Relaxed structures: Fd-3m LiZn(100) on Cmcm V2B3(010)

1 cell of LiZn(100) on 2 of V2B3(010), with [01-1] along [101]; the film is strained by −0.6% and −2.3% in the plane and +2.3% along its normal. The learned potential PET-MAD placed the film on the substrate, for up to three pairs of terminations. DFT then relaxed up to 6 Å on each side of the interface, with the rest of the substrate held and the rest of the film rigid, and the same atoms of each slab alone.

The interface (24 B, 8 Li, 16 V and 8 Zn atoms), relaxed in r2SCAN+rVV10:
56
Lattice="2.9681 3.0202 0 -2.9681 3.0202 0 0 0 43.2" pbc="T T F"
V 0.743 1.508 7.104
V 0.743 4.529 7.104
B -0.739 3.015 7.614
B 2.229 3.015 7.614
B -2.225 3.02 8.584
B 0.743 3.02 8.584
V -0.742 1.511 9.49
V -0.742 4.531 9.49
B -2.226 3.019 10.316
B 0.742 3.019 10.316
B -0.742 3.02 11.173
B 2.226 3.02 11.173
V 0.742 1.51 12.035
V 0.742 4.53 12.035
B -0.742 3.02 12.898
B 2.226 3.02 12.898
B -2.226 3.02 13.838
B 0.742 3.02 13.838
V -0.742 1.51 14.501
V -0.742 4.53 14.501
V -2.226 3.02 16.145
V 0.742 3.02 16.145
B -0.742 1.51 16.807
B -0.742 4.53 16.807
B 0.742 1.51 17.748
B 0.742 4.53 17.748
V -0.742 3.02 18.611
V 2.226 3.02 18.611
B 0.742 1.51 19.474
B 0.742 4.53 19.472
B -0.742 1.509 20.34
B -0.742 4.531 20.34
V -2.225 3.017 21.193
V 0.741 3.024 21.193
B -0.745 1.506 22.077
B -0.739 4.535 22.077
B 0.742 1.51 22.994
B 0.742 4.53 23.022
V -0.742 3.02 23.608
V 2.226 3.02 23.637
Zn 0.742 1.51 25.257
Li 0.742 4.531 25.319
Zn 2.226 3.02 26.683
Li -0.741 3.02 26.763
Li 0.742 1.51 28.318
Zn 0.743 4.53 28.335
Zn -0.742 3.02 29.848
Li 2.227 3.02 29.828
Zn 0.743 1.511 31.352
Li 0.743 4.529 31.358
Li -0.742 3.021 32.819
Zn 2.227 3.022 32.892
Li 0.742 1.515 34.356
Zn 0.741 4.534 34.44
Zn -0.746 3.023 35.789
Li 2.223 3.025 36.236

The strained slab of Fd-3m LiZn(100) alone (8 Li and 8 Zn atoms), relaxed in r2SCAN+rVV10:
16
Lattice="2.9681 3.0202 0 -2.9681 3.0202 0 0 0 25.6" pbc="T T F"
Li 0.741 4.532 7.109
Zn 0.741 1.512 7.574
Li -0.742 3.022 9.02
Zn 2.226 3.021 8.959
Zn 0.743 4.531 10.515
Li 0.742 1.511 10.568
Zn -0.742 3.02 12.032
Li 2.227 3.02 12.043
Zn 0.743 1.51 13.557
Li 0.743 4.528 13.563
Li -0.741 3.02 15.024
Zn 2.228 3.022 15.096
Li 0.742 1.514 16.56
Zn 0.741 4.533 16.645
Zn -0.746 3.022 17.994
Li 2.223 3.024 18.441
